Relaxed point defects in InTa7O19 (P-6c2)

Each is one defect in a periodic cell, named by the atoms that it adds and removes. Nearby atoms may have rearranged, and its site needn't be the most stable one. Unless it was free, the lattice is the bulk crystal's, which may come from another functional.

One interstitial F atom (FIn6O114Ta42, charge -1), loosely relaxed in r2SCAN:
163
Lattice="9.2849 5.3606 0 0 10.7213 0 0 0 20.0114" pbc="T T T"
Ta 6.205 3.739 0.007
In 3.094 5.319 0.001
F 3.419 12.3 0.043
O 1.777 3.921 1.107
O 5.091 4.94 1.112
O 2.52 7.262 1.089
O 8.816 7.302 1.143
O 4.564 9.405 1.078
O 1.869 10.12 1.139
O 7.885 14.721 1.14
O 8.429 10.089 1.17
O 5.74 12.964 1.24
O 6.193 10.775 2.595
O 3.136 5.387 2.773
O 0.017 0.016 2.873
O 1.666 1.829 3.022
O 4.644 7.221 3.021
O 6.98 8.577 3.029
Ta 8.17 10.542 3.048
O 3.928 3.168 3.145
Ta 2.005 3.769 3.106
O 0.81 5.773 3.087
O 6.911 5.958 3.054
Ta 2.265 7.144 3.14
Ta 8.412 7.171 3.115
O 0.736 8.362 3.055
Ta 5.058 9.168 3.07
Ta 2.015 10.658 3.096
O 3.924 11.209 3.077
O 7.735 12.498 3.095
Ta 8.233 14.418 3.128
Ta 5.093 5.261 3.152
Ta 5.404 12.571 3.184
O 3.069 8.969 3.25
O 0.039 3.55 3.368
O 6.254 3.654 3.358
O 2.08 4.026 5.025
O 4.827 5.19 5.038
O 2.493 6.977 5.017
O 8.65 6.958 5.015
O 5.117 9.399 4.967
O 1.745 10.49 4.991
O 7.909 10.478 4.989
O 5.617 12.328 5.049
O 8.252 14.731 5.027
O 3.102 8.94 6.748
O 0.018 3.578 6.771
O 6.197 3.593 6.768
O 1.581 1.796 6.944
Ta 2 3.742 6.885
Ta 5.092 5.254 6.924
O 0.775 5.824 6.937
Ta 2.239 7.146 6.898
Ta 8.437 7.154 6.882
O 6.964 8.49 6.911
Ta 5.083 9.117 6.861
Ta 1.985 10.594 6.872
Ta 8.168 10.579 6.85
O 3.881 11.177 6.946
Ta 5.342 12.522 6.928
Ta 8.186 14.447 6.899
O 3.866 3.095 6.989
O 6.962 5.845 6.992
O 4.677 7.178 6.976
O 0.774 8.463 6.967
O 7.764 12.518 6.977
O 3.111 5.371 7.294
O 0.013 10.726 7.282
O 6.201 10.728 7.281
O 1.67 3.92 8.915
O 5.077 4.844 8.929
O 2.556 7.336 8.901
O 8.75 7.338 8.899
O 4.766 9.274 8.89
O 1.999 10.212 8.894
O 8.172 10.196 8.897
O 5.671 12.686 8.921
O 7.86 14.639 8.92
In 0.013 0.015 9.988
Ta 0 3.579 10.001
In 3.09 5.343 10.027
Ta 3.105 8.928 9.975
In 6.228 10.701 10.002
Ta 6.194 14.292 10.028
O 0.539 1.962 11.09
O 4.536 3.882 11.116
O 1.116 4.839 11.109
O 7.295 4.839 11.106
O 3.633 7.32 11.092
O 1.447 9.257 11.08
O 7.64 9.272 11.111
O 4.225 10.184 11.09
O 6.729 12.684 11.12
O 3.098 5.346 12.728
O 6.19 10.712 12.729
O 9.28 16.065 12.701
O 5.437 5.82 13.042
O 1.522 7.134 13.017
O 5.42 8.46 13.026
O 2.338 11.176 13.017
O 8.503 13.812 13.027
Ta 0.85 1.762 13.118
O 2.323 3.097 13.063
Ta 4.197 3.702 13.139
Ta 1.121 5.199 13.13
Ta 7.308 5.207 13.106
Ta 3.96 7.13 13.113
O 7.725 7.138 13.063
Ta 1.098 9.053 13.081
Ta 4.206 10.557 13.075
O 8.517 11.176 13.091
O 4.625 12.493 13.054
Ta 7.036 12.486 13.139
O 0.002 3.561 13.244
Ta 7.299 9.078 13.151
O 3.085 8.92 13.266
O 6.186 14.286 13.272
O 0.648 1.544 14.98
O 4.155 3.953 15.022
O 1.391 5.127 14.998
O 7.584 5.082 14.99
O 3.766 6.921 14.987
O 1.001 9.311 14.97
O 7.264 9.359 15.014
O 4.518 10.42 14.956
O 6.796 12.318 15.036
O 0.055 3.565 16.644
O 3.059 8.823 16.648
O 6.126 3.592 16.761
Ta 4.201 10.458 16.817
Ta 0.82 1.738 16.898
Ta 4.133 3.626 16.916
Ta 1.082 5.245 16.896
Ta 7.333 5.18 16.866
Ta 4.037 7.098 16.884
O 7.81 7.14 16.912
O 5.425 8.52 16.904
Ta 1.093 9.062 16.853
O 2.299 11.063 16.858
O 4.64 12.428 16.93
Ta 6.955 12.49 16.928
O 2.351 2.962 17.001
O 5.539 5.94 16.981
O 1.353 7.134 16.97
Ta 7.348 9.109 16.951
O 8.427 11.111 16.973
O 8.429 13.835 16.981
O 3.089 5.339 17.121
O 9.278 16.036 17.261
O 6.147 10.696 17.419
O 7.861 9.1 18.834
O 4.017 9.995 18.769
O 0.595 1.865 18.905
O 4.536 4.036 18.873
O 1.184 4.803 18.861
O 7.344 4.915 18.926
O 3.574 7.25 18.866
O 1.362 9.199 18.902
O 6.51 12.794 18.93
In 0.038 0.023 20.005
Ta 0.065 3.537 20.006
Ta 2.961 8.842 19.999
In 5.163 11.313 20.008

One interstitial F atom (FIn6O114Ta42, charge +1), loosely relaxed in r2SCAN:
163
Lattice="9.2849 5.3606 0 0 10.7213 0 0 0 20.0114" pbc="T T T"
In 3.168 5.406 0.024
Ta 3.191 8.907 0.009
In 6.193 10.671 0.022
Ta 6.062 14.115 0.133
O 1.584 3.93 1.121
O 5.024 4.782 1.134
O 2.606 7.33 1.104
F 8.686 7.568 1.119
O 4.817 9.251 1.134
O 2.116 10.26 1.074
O 8.201 10.265 1.113
O 5.502 12.527 1.127
O 7.644 14.398 1.135
O 9.246 5.378 2.441
O 3.077 5.343 2.736
O 6.185 10.693 2.832
O 6.909 8.271 3.022
O 0.812 8.575 3.047
O 1.415 1.776 3.069
O 3.8 3.125 3.087
Ta 1.899 3.75 3.118
O 6.979 5.689 3.098
O 0.812 5.82 3.082
O 4.61 7.076 3.106
Ta 2.296 7.155 3.142
Ta 5.146 8.979 3.134
Ta 1.908 10.522 3.129
Ta 8.199 10.674 3.096
O 3.722 11.251 3.124
O 7.878 12.541 3.066
Ta 8.136 14.481 3.081
Ta 5.04 5.115 3.168
Ta 8.455 7.101 3.205
O 3.137 8.946 3.221
Ta 5.196 12.433 3.19
O 9.211 8.946 3.295
O 6.145 14.192 3.296
O 2 4.01 5.009
O 4.76 5.08 5.04
O 8.609 6.905 5.027
O 2.452 6.98 5.021
O 5.114 9.334 5.004
O 1.659 10.471 5.006
O 7.895 10.476 4.995
O 5.52 12.282 5.042
O 8.217 14.715 4.987
O 3.055 8.942 6.747
O 9.268 8.901 6.738
O 6.186 3.583 6.751
Ta 1.969 3.739 6.892
Ta 5.051 5.225 6.929
Ta 2.216 7.139 6.92
Ta 5.036 9.105 6.897
Ta 1.972 10.614 6.91
Ta 8.142 10.555 6.867
Ta 5.335 12.517 6.932
Ta 8.173 14.421 6.879
O 1.591 1.796 6.974
O 3.854 3.112 6.977
O 0.757 5.781 6.952
O 6.91 5.857 6.983
Ta 8.375 7.144 6.956
O 4.622 7.161 6.973
O 0.719 8.399 6.987
O 6.933 8.483 6.952
O 3.865 11.166 6.971
O 7.715 12.494 6.952
O 9.267 5.354 7.242
O 3.076 5.361 7.321
O 6.175 10.714 7.303
O 1.64 3.889 8.91
O 5.07 4.843 8.921
O 2.552 7.345 8.925
O 8.729 7.323 8.918
O 4.73 9.271 8.913
O 1.952 10.201 8.902
O 8.17 10.178 8.902
O 5.653 12.699 8.932
O 7.836 14.645 8.897
Ta 0.012 3.589 10.003
In 3.122 5.373 10.004
Ta 3.101 8.945 10.025
In 0.005 10.706 10.012
In 6.199 10.731 10.007
Ta 6.207 14.301 10.038
O 0.548 1.974 11.097
O 4.556 3.942 11.127
O 1.146 4.883 11.084
O 7.342 4.856 11.117
O 3.65 7.355 11.118
O 1.449 9.298 11.128
O 7.632 9.296 11.115
O 4.235 10.214 11.118
O 6.746 12.714 11.122
O 0.019 0.032 12.761
O 3.114 5.391 12.756
O 6.211 10.75 12.769
O 2.354 3.112 13.031
O 8.546 11.235 13.036
Ta 0.876 1.812 13.098
Ta 4.208 3.732 13.144
Ta 7.336 5.231 13.127
Ta 1.128 5.267 13.071
O 5.478 5.884 13.055
O 1.532 7.187 13.073
Ta 3.997 7.164 13.125
O 7.759 7.177 13.079
O 5.453 8.51 13.092
Ta 1.134 9.118 13.137
Ta 7.33 9.109 13.114
Ta 4.237 10.595 13.136
O 2.347 11.208 13.071
O 4.651 12.531 13.081
O 8.529 13.88 13.09
O 0.033 3.612 13.186
Ta 7.059 12.536 13.151
O 6.201 3.61 13.26
O 3.119 8.954 13.271
O 0.672 1.717 15.026
O 4.183 4.039 15.017
O 1.348 5.101 14.984
O 7.599 5.119 15.028
O 3.779 6.979 15.01
O 1.104 9.443 15.027
O 7.403 9.4 15.016
O 4.488 10.505 15.021
O 6.861 12.361 15.028
O 6.208 14.291 16.749
Ta 1.2 5.259 16.838
O 7.86 7.189 16.844
O 3.168 8.975 16.75
Ta 0.825 1.835 16.891
O 2.29 3.197 16.911
Ta 4.23 3.738 16.923
Ta 7.353 5.237 16.889
O 1.616 7.203 16.928
Ta 4 7.169 16.891
Ta 1.179 9.144 16.901
Ta 7.303 9.11 16.881
Ta 4.223 10.647 16.904
Ta 7.146 12.538 16.917
O 8.574 13.906 16.941
O 5.502 5.86 17.004
O 5.509 8.432 16.96
O 2.291 11.189 16.99
O 8.62 11.29 16.958
O 4.514 12.548 16.991
O 0.017 3.662 17.083
O 6.21 10.766 17.155
O 3.144 5.399 17.256
O 0.02 0.04 17.447
O 7.179 4.534 18.822
O 4.439 3.882 18.934
O 3.721 7.341 18.912
O 1.552 9.247 18.92
O 7.571 9.35 18.933
O 4.292 10.182 18.894
O 6.666 12.619 18.901
O 0.684 2.091 19.035
O 1.201 5.072 18.961
O 7.614 5.744 19.458
Ta 0.081 3.791 19.84
In 0.371 10.84 19.96

One interstitial F atom (FIn6O114Ta42, charge +3, atomic moments summing to 1.7 μB), loosely relaxed in r2SCAN:
163
Lattice="9.2849 5.3606 0 0 10.7213 0 0 0 20.0114" pbc="T T T"
O 6.279 7.171 0.033
Ta 3.205 8.904 0.022
Ta 6.01 14.065 0.271
O 7.78 14.818 0.427
O 4.879 4.9 1.045
O 2.599 7.322 1.095
O 4.828 9.25 1.142
O 2.102 10.246 1.063
O 8.182 10.198 1.137
O 5.424 12.379 1.054
O 1.57 3.862 1.165
F 8.655 7.495 1.159
O 9.245 5.364 2.447
O 6.191 14.202 2.521
O 3.045 5.326 2.807
O 6.202 10.664 2.879
O 7.842 12.581 2.945
O 0.8 8.584 3.012
O 1.434 1.76 3.095
O 3.862 3.15 3.102
Ta 5.018 5.108 3.089
O 6.998 5.623 3.12
O 0.792 5.847 3.066
O 4.599 7.04 3.056
Ta 2.295 7.152 3.119
O 6.897 8.194 3.059
Ta 5.165 8.954 3.134
Ta 1.926 10.515 3.104
Ta 8.21 10.691 3.121
O 3.743 11.263 3.115
Ta 5.207 12.42 3.124
Ta 8.148 14.503 3.13
Ta 1.898 3.728 3.151
Ta 8.468 7.085 3.247
O 3.149 8.94 3.209
O 9.2 8.939 3.312
O 8.118 14.609 4.947
O 1.99 3.996 5.025
O 4.919 4.946 4.971
O 2.46 6.991 5
O 5.121 9.295 4.997
O 1.654 10.439 4.983
O 7.943 10.527 5.001
O 5.617 12.481 4.957
O 8.629 6.861 5.056
O 9.262 8.897 6.732
O 3.1 8.925 6.775
O 6.205 14.257 6.827
O 3.866 3.097 6.946
Ta 1.971 3.7 6.912
Ta 5.062 5.168 6.89
Ta 2.253 7.128 6.897
O 4.637 7.102 6.899
O 0.763 8.446 6.926
Ta 5.081 9.05 6.892
Ta 1.977 10.566 6.88
Ta 8.194 10.588 6.9
O 3.857 11.183 6.867
Ta 5.33 12.479 6.883
O 1.573 1.77 6.987
O 0.786 5.794 6.973
O 6.955 5.766 6.987
Ta 8.398 7.125 6.991
O 6.919 8.381 7.001
O 7.786 12.498 6.985
Ta 8.177 14.425 6.954
O 6.196 10.696 7.175
O 3.096 5.333 7.267
O 0.002 10.695 7.265
O 1.65 3.911 8.915
O 5.056 4.799 8.905
O 2.595 7.324 8.906
O 8.764 7.305 8.945
O 4.767 9.288 8.892
O 1.99 10.198 8.895
O 8.152 10.164 8.901
O 5.652 12.639 8.896
O 7.882 14.56 8.918
Ta 0.031 3.579 10.039
In 3.128 5.363 9.994
Ta 3.119 8.932 10.003
In 0.08 10.715 10.023
Ta 6.186 14.24 9.985
In 6.21 10.7 10.05
O 7.33 4.872 11.034
O 0.59 1.999 11.123
O 4.556 3.904 11.137
O 1.169 4.865 11.128
O 3.645 7.328 11.124
O 1.486 9.278 11.118
O 7.677 9.292 11.142
O 4.247 10.172 11.129
O 6.717 12.716 11.131
O 0.027 0.019 12.679
O 3.136 5.363 12.835
O 6.226 10.748 12.758
Ta 7.324 5.238 12.957
O 5.545 5.97 12.951
O 8.514 13.877 13.038
Ta 0.86 1.779 13.147
O 2.375 3.027 13.064
Ta 4.182 3.657 13.125
Ta 1.132 5.287 13.103
O 1.492 7.182 13.062
Ta 4.028 7.155 13.103
O 7.819 7.182 13.084
O 5.46 8.547 13.126
Ta 1.132 9.117 13.136
O 2.34 11.149 13.109
O 8.521 11.2 13.106
O 4.687 12.49 13.1
Ta 7.368 9.134 13.15
Ta 4.253 10.536 13.152
Ta 7.039 12.545 13.187
O 0.071 3.608 13.268
O 6.189 3.64 13.275
O 3.117 8.914 13.306
O 7.662 5.117 14.92
O 4.226 3.961 15.042
O 1.406 5.101 15.022
O 3.802 6.918 14.997
O 1.067 9.424 15.033
O 4.526 10.494 15.036
O 0.673 1.638 15.082
O 7.377 9.388 15.053
O 6.879 12.405 15.078
Ta 7.398 5.145 16.683
O 3.193 8.955 16.698
Ta 4.259 3.728 16.916
Ta 1.209 5.223 16.869
O 5.499 5.75 16.896
Ta 3.995 7.128 16.861
O 7.848 7.106 16.881
O 1.673 7.178 16.926
Ta 7.286 9.025 16.903
Ta 1.21 9.119 16.91
Ta 4.224 10.644 16.908
O 8.564 13.945 16.929
O 6.267 14.273 16.925
Ta 0.82 1.804 16.951
O 2.298 3.163 17.01
O 0.007 3.63 16.995
O 5.519 8.338 16.99
O 2.255 11.131 17.022
O 8.687 11.335 17.033
O 4.52 12.531 16.988
Ta 7.174 12.488 16.988
O 6.228 10.722 17.191
O 3.163 5.357 17.405
O 9.231 5.348 17.591
O 4.656 3.808 18.949
O 3.737 7.359 18.897
O 1.571 9.18 18.912
O 7.607 9.32 18.919
O 4.297 10.151 18.878
O 1.185 4.997 18.993
O 6.729 12.637 18.962
O 0.56 1.988 19.084
O 6.779 6.289 19.364
Ta 0.079 3.736 19.934
In 3.149 5.46 19.932
In 0.281 10.653 19.949
In 6.208 10.629 19.989

One interstitial F atom (FIn6O114Ta42, charge +2, atomic moments summing to 0.9 μB), loosely relaxed in r2SCAN:
163
Lattice="9.2849 5.3606 0 0 10.7213 0 0 0 20.0114" pbc="T T T"
Ta 3.16 8.895 0.002
In 6.167 10.538 0.092
In 0.264 10.647 0.089
Ta 6.114 14.128 0.295
O 7.944 14.561 0.88
O 5.021 4.958 1.032
O 5.519 12.388 1.023
O 1.536 3.828 1.129
O 2.613 7.327 1.109
O 2.128 10.206 1.114
O 8.244 10.23 1.11
F 8.638 7.569 1.158
O 4.79 9.173 1.166
O 9.28 5.387 2.467
O 6.171 14.178 2.607
O 3.071 5.317 2.707
O 6.205 10.646 2.806
O 0.815 8.566 3.019
O 7.846 12.551 3.006
O 1.461 1.765 3.088
O 3.866 3.138 3.064
Ta 1.904 3.724 3.094
Ta 5.032 5.098 3.108
O 7.004 5.626 3.103
O 0.817 5.821 3.068
O 4.594 7.037 3.114
Ta 2.307 7.141 3.129
O 6.894 8.204 3.071
Ta 5.152 8.945 3.148
Ta 1.946 10.518 3.133
Ta 8.227 10.669 3.072
O 3.763 11.246 3.098
Ta 5.234 12.409 3.121
Ta 8.166 14.48 3.052
Ta 8.467 7.095 3.23
O 3.147 8.93 3.294
O 9.214 8.936 3.333
O 8.118 14.637 4.929
O 2.023 3.981 4.995
O 4.899 4.959 4.98
O 2.455 6.946 5.01
O 8.632 6.868 5.041
O 5.146 9.346 5.008
O 1.643 10.453 5.001
O 7.908 10.51 4.978
O 5.59 12.445 4.96
O 3.082 8.918 6.74
O 9.278 8.91 6.701
O 6.182 14.285 6.808
Ta 1.98 3.711 6.878
Ta 5.072 5.22 6.903
Ta 2.213 7.129 6.904
O 4.67 7.137 6.921
O 0.74 8.443 6.931
Ta 5.063 9.084 6.893
Ta 1.97 10.571 6.897
Ta 8.159 10.568 6.858
O 3.865 11.158 6.892
Ta 5.331 12.5 6.896
O 7.74 12.503 6.948
Ta 8.157 14.434 6.884
O 1.552 1.771 6.981
O 3.841 3.06 6.958
O 0.755 5.802 6.962
O 6.952 5.812 6.962
Ta 8.416 7.146 6.973
O 6.951 8.458 6.973
O 3.095 5.345 7.238
O 6.183 10.715 7.253
O 9.273 16.059 7.261
O 1.642 3.922 8.904
O 5.054 4.827 8.889
O 2.586 7.326 8.903
O 8.754 7.328 8.93
O 4.743 9.277 8.903
O 1.976 10.184 8.895
O 8.168 10.172 8.896
O 5.639 12.675 8.904
O 7.843 14.612 8.897
Ta 0.023 3.606 10.031
In 3.114 5.365 10.02
Ta 3.111 8.938 10.024
In 0.036 10.72 10.005
In 6.205 10.718 10.009
Ta 6.183 14.276 10.001
O 0.557 1.992 11.12
O 4.558 3.956 11.131
O 1.145 4.88 11.128
O 7.332 4.879 11.07
O 3.626 7.348 11.132
O 1.455 9.299 11.129
O 7.637 9.315 11.134
O 4.237 10.2 11.126
O 6.715 12.722 11.124
O 0.014 0.037 12.761
O 3.109 5.39 12.816
O 6.203 10.765 12.78
Ta 7.297 5.275 13.012
O 5.459 5.914 13.04
O 8.533 13.846 13.031
Ta 0.873 1.809 13.138
O 2.333 3.14 13.066
Ta 1.133 5.236 13.141
O 1.538 7.17 13.118
Ta 3.957 7.186 13.144
O 7.736 7.199 13.061
O 5.432 8.538 13.135
Ta 1.104 9.103 13.137
Ta 7.322 9.137 13.136
Ta 4.23 10.599 13.143
O 2.353 11.237 13.096
O 8.532 11.213 13.094
O 4.648 12.54 13.082
O 0.019 3.603 13.214
Ta 4.207 3.734 13.176
Ta 7.053 12.545 13.161
O 6.207 3.637 13.277
O 3.093 8.973 13.278
O 7.666 5.153 14.934
O 3.725 7 15.021
O 1.059 9.416 15.037
O 4.49 10.511 15.038
O 6.834 12.408 15.048
O 0.694 1.752 15.082
O 4.156 3.982 15.053
O 1.289 5.046 15.078
O 7.427 9.407 15.057
O 6.151 3.691 16.741
Ta 7.367 5.267 16.723
O 5.637 6.099 16.837
O 7.924 7.253 16.834
O 3.115 8.925 16.761
Ta 1.164 5.333 16.93
Ta 4.091 7.182 16.879
O 5.47 8.642 16.947
Ta 1.139 9.154 16.917
Ta 7.378 9.224 16.932
Ta 4.252 10.541 16.921
Ta 0.81 1.795 16.966
O 2.297 3.091 17.007
Ta 4.152 3.638 16.97
O 1.438 7.205 16.989
O 2.271 11.127 17.02
O 8.498 11.178 16.973
O 4.613 12.494 16.983
Ta 7.027 12.612 16.953
O 8.494 13.938 16.953
O 3.178 5.41 17.221
O 0.066 3.661 17.449
O 6.212 10.817 17.356
O 9.239 5.376 17.481
O 4.514 3.848 18.938
O 6.861 4.971 18.898
O 3.733 7.338 18.877
O 1.492 9.208 18.95
O 4.244 10.165 18.94
O 6.739 12.927 18.9
O 1.285 5.087 19.026
O 7.494 9.253 19.026
O 0.657 1.908 19.14
O 7.508 6.017 19.398
Ta 0.096 3.707 19.792
In 3.206 5.443 19.99

One interstitial N atom (In6NO114Ta42, charge -3), loosely relaxed in r2SCAN:
163
Lattice="9.2849 5.3606 0 0 10.7213 0 0 0 20.0114" pbc="T T T"
In 0.025 0.014 0.03
Ta 3.09 8.957 0.004
In 6.163 10.7 0.009
Ta 6.298 14.233 0.021
N 2.218 3.677 0.743
O 5.235 4.825 1.092
O 8.743 7.317 1.106
O 2.545 7.456 1.134
O 4.718 9.293 1.144
O 1.991 10.247 1.087
O 7.996 10.187 1.117
O 5.683 12.676 1.12
O 7.95 14.61 1.085
O 1.098 4.356 1.307
O 0.015 0.035 2.737
O 3.068 5.365 2.664
O 6.18 10.708 2.827
O 1.575 1.813 2.968
Ta 1.977 3.698 3.018
O 4.625 7.127 3.025
O 6.896 8.371 3.046
O 7.75 12.55 3.036
O 3.94 3.175 3.1
Ta 5.041 5.177 3.105
O 6.98 5.76 3.068
Ta 2.245 7.16 3.105
Ta 8.41 7.167 3.113
O 0.801 8.548 3.062
Ta 5.08 9.067 3.136
Ta 1.982 10.573 3.122
Ta 8.178 10.638 3.125
O 3.837 11.234 3.058
Ta 5.344 12.512 3.146
Ta 8.179 14.51 3.147
O 0.718 5.941 3.183
O 3.107 8.951 3.323
O 6.219 14.293 3.289
O 9.25 8.957 3.372
O 2.132 3.944 4.928
O 4.829 5.168 4.99
O 2.488 6.948 4.986
O 8.626 6.9 4.994
O 5.108 9.364 5.018
O 7.84 10.488 4.999
O 1.732 10.568 5.006
O 5.575 12.331 5.024
O 8.285 14.695 5.025
O 0.029 3.501 6.603
O 6.26 3.623 6.666
O 3.023 8.956 6.668
Ta 1.998 3.769 6.811
O 0.81 5.708 6.846
O 3.933 3.163 6.908
Ta 5.078 5.211 6.89
Ta 2.262 7.123 6.865
Ta 8.396 7.121 6.875
O 4.61 7.171 6.916
Ta 5.029 9.112 6.915
Ta 8.157 10.487 6.888
Ta 2.026 10.668 6.904
Ta 5.406 12.538 6.922
Ta 8.232 14.375 6.92
O 1.683 1.824 6.976
O 6.898 5.924 6.997
O 0.705 8.284 7
O 6.973 8.531 6.951
O 3.926 11.175 6.986
O 7.705 12.454 6.976
O 3.115 5.36 7.235
O 0.025 10.699 7.153
O 6.192 10.707 7.375
O 4.498 9.121 8.827
O 8.447 10.044 8.808
O 5.676 12.983 8.837
O 1.802 3.855 8.885
O 5.061 4.977 8.922
O 2.464 7.223 8.911
O 8.829 7.268 8.861
O 1.91 10.18 8.88
O 7.885 14.697 8.888
Ta 0.127 3.499 9.97
Ta 6.205 3.68 10.017
In 3.1 5.335 9.965
Ta 2.996 8.858 9.994
In 0.014 10.712 10.031
In 6.204 10.711 9.99
O 0.656 1.855 11.105
O 4.524 3.968 11.148
O 1.215 4.781 11.138
O 7.354 4.961 11.118
O 3.586 7.255 11.14
O 1.309 9.197 11.111
O 7.903 9.102 11.166
O 3.962 10.025 11.186
O 6.734 12.977 11.194
O 6.192 10.703 12.634
O 0.012 10.686 12.805
O 3.112 5.338 12.868
O 2.37 3 13.043
O 1.425 7.124 13.028
O 5.432 8.507 13.018
O 8.48 11.123 13.033
O 4.67 12.453 13.045
Ta 0.852 1.74 13.132
Ta 4.181 3.65 13.114
Ta 1.116 5.217 13.111
Ta 7.337 5.186 13.149
O 5.513 5.912 13.06
Ta 4.016 7.113 13.1
O 7.802 7.143 13.097
Ta 1.113 9.054 13.135
Ta 7.363 9.091 13.054
Ta 4.221 10.486 13.082
O 2.333 11.102 13.101
Ta 7.005 12.503 13.095
O 8.478 13.842 13.129
O 0.062 3.556 13.37
O 6.156 3.599 13.366
O 3.083 8.848 13.363
O 0.712 1.531 15.031
O 4.147 3.981 15.017
O 1.42 5.096 15.003
O 7.603 5.147 15.037
O 3.741 6.928 15.021
O 1.054 9.273 15.048
O 7.223 9.328 14.972
O 4.465 10.44 15.006
O 6.817 12.277 14.992
O 9.273 8.823 16.683
O 6.278 14.291 16.686
O 3.041 8.94 16.826
Ta 7.302 9.085 16.837
Ta 0.96 1.725 16.909
Ta 4.286 3.731 16.888
Ta 1.135 5.092 16.888
Ta 7.291 5.277 16.912
O 5.356 5.754 16.947
O 1.608 7.05 16.946
Ta 3.888 7.132 16.884
O 5.353 8.491 16.907
Ta 1.039 8.957 16.918
Ta 4.248 10.523 16.88
O 8.484 11.047 16.856
Ta 7.019 12.445 16.876
O 4.727 12.509 16.939
O 2.339 3.173 16.97
O 7.559 7.151 16.988
O 2.47 11.299 17.026
O 8.572 13.622 17.029
O 0.018 10.676 17.16
O 6.188 10.684 17.303
O 3.102 5.318 17.458
O 0.452 1.885 18.849
O 0.848 4.819 18.826
O 4.75 3.838 18.858
O 7.39 4.815 18.879
O 7.534 9.184 18.906
O 1.415 9.264 18.907
O 4.245 10.211 18.931
O 6.796 12.629 18.918
O 3.702 7.334 18.954
In 3.348 5.338 19.898
Ta 9.188 8.929 19.939

One interstitial N atom (In6NO114Ta42, charge -1), loosely relaxed in r2SCAN:
163
Lattice="9.2849 5.3606 0 0 10.7213 0 0 0 20.0114" pbc="T T T"
Ta 6.133 3.542 0.01
Ta 3.178 8.897 0.044
Ta 0.025 3.567 0.173
O 7.875 7.555 0.864
O 1.867 3.935 1.01
N 9.154 6.913 0.996
O 8.117 10.425 1.022
O 5.062 4.835 1.105
O 2.617 7.284 1.138
O 4.796 9.237 1.129
O 5.628 12.66 1.094
O 7.844 14.516 1.11
O 2.051 10.078 1.184
O 0.022 3.518 2.573
O 6.172 10.708 2.742
O 3.134 5.358 2.834
O 0.055 10.608 2.931
O 3.852 3.053 3.02
O 7.005 5.802 2.95
Ta 8.455 7.087 2.964
O 0.692 8.278 3.008
O 1.587 1.768 3.114
Ta 2.014 3.704 3.06
Ta 5.107 5.252 3.092
O 0.778 5.687 3.109
Ta 2.189 7.098 3.12
O 4.81 7.158 3.062
Ta 8.137 10.49 3.072
Ta 2.034 10.571 3.14
O 3.897 11.146 3.097
O 7.686 12.447 3.106
Ta 5.367 12.497 3.125
Ta 8.17 14.381 3.113
O 6.189 3.577 3.245
O 7.033 8.58 3.222
Ta 5.093 9.09 3.161
O 3.1 8.871 3.291
O 8.685 7.1 4.912
O 1.896 3.933 4.955
O 4.869 5.099 4.992
O 2.465 6.98 5.017
O 5.08 9.386 5.048
O 1.782 10.386 5.032
O 8.037 10.402 4.99
O 5.553 12.337 5.019
O 8.183 14.66 5.011
O 0.014 3.569 6.849
Ta 8.477 7.134 6.802
O 3.115 8.922 6.849
O 6.202 14.286 6.814
O 1.561 1.792 6.909
O 3.858 3.103 6.919
Ta 1.988 3.745 6.869
Ta 5.101 5.22 6.878
O 6.991 5.816 6.889
Ta 2.236 7.139 6.896
O 6.984 8.462 6.934
Ta 5.111 9.064 6.919
Ta 2.008 10.591 6.903
Ta 8.17 10.567 6.889
Ta 5.339 12.503 6.906
Ta 8.188 14.438 6.89
O 0.783 5.795 6.965
O 4.707 7.141 6.972
O 0.757 8.426 6.975
O 3.861 11.205 7.001
O 7.762 12.495 6.955
O 3.116 5.359 7.207
O 0.022 10.714 7.215
O 6.198 10.715 7.248
O 1.694 3.905 8.895
O 5.069 4.847 8.897
O 2.576 7.295 8.92
O 8.771 7.31 8.882
O 4.789 9.28 8.932
O 1.956 10.207 8.914
O 8.162 10.214 8.911
O 5.666 12.684 8.92
O 7.863 14.659 8.909
Ta 0.006 3.568 9.992
Ta 6.203 3.589 9.995
In 3.076 5.35 10.032
In 9.281 5.402 10.011
Ta 3.103 8.939 9.994
In 6.221 10.719 10.055
O 0.529 1.987 11.119
O 4.549 3.92 11.106
O 1.117 4.823 11.106
O 7.308 4.851 11.117
O 3.639 7.365 11.116
O 1.455 9.277 11.116
O 7.65 9.265 11.112
O 4.189 10.202 11.115
O 6.744 12.724 11.112
O 0.003 0.012 12.734
O 3.104 5.376 12.708
O 6.19 10.74 12.698
O 1.533 7.167 13.04
O 2.326 3.13 13.075
Ta 4.208 3.727 13.114
Ta 7.32 5.23 13.133
O 5.446 5.856 13.055
Ta 3.967 7.159 13.116
O 7.73 7.166 13.078
O 5.418 8.498 13.051
Ta 1.12 9.089 13.112
Ta 4.217 10.583 13.13
O 2.341 11.203 13.054
O 8.527 11.194 13.072
O 4.626 12.524 13.054
Ta 7.061 12.515 13.126
O 8.524 13.846 13.07
Ta 0.853 1.791 13.153
Ta 1.139 5.22 13.165
Ta 7.309 9.108 13.16
O 0.008 3.592 13.296
O 6.195 3.594 13.274
O 3.098 8.947 13.3
O 0.626 1.597 15.018
O 4.159 4.046 14.993
O 7.607 5.127 15.023
O 1.428 5.192 15.016
O 3.753 6.969 15.008
O 1.075 9.41 15.014
O 7.202 9.392 15.009
O 4.465 10.509 15.019
O 6.817 12.337 15
O 9.244 9.024 16.598
O 6.183 14.286 16.703
O 3.141 8.976 16.771
Ta 0.813 1.857 16.934
O 2.293 3.18 16.913
Ta 4.2 3.762 16.878
Ta 7.329 5.186 16.91
O 1.598 7.209 16.935
Ta 3.948 7.154 16.89
Ta 1.158 9.149 16.888
Ta 7.282 9.052 16.946
Ta 4.203 10.647 16.91
Ta 7.093 12.526 16.888
O 8.522 13.943 16.942
Ta 1.111 5.242 16.96
O 5.433 5.796 16.964
O 7.777 7.137 16.95
O 5.453 8.404 16.981
O 2.279 11.182 16.971
O 8.596 11.347 16.965
O 4.525 12.552 16.976
O 6.189 10.753 17.185
O 3.098 5.385 17.335
O 0.011 0.04 17.492
O 0.523 2.353 18.775
O 4.522 3.886 18.901
O 7.244 4.749 18.908
O 1.048 4.958 18.927
O 3.687 7.321 18.932
O 1.495 9.191 18.942
O 7.631 9.352 18.851
O 4.258 10.209 18.917
O 6.689 12.695 18.866
In 3.094 5.369 19.929
In 9.283 15.762 19.934
In 6.237 10.733 19.975
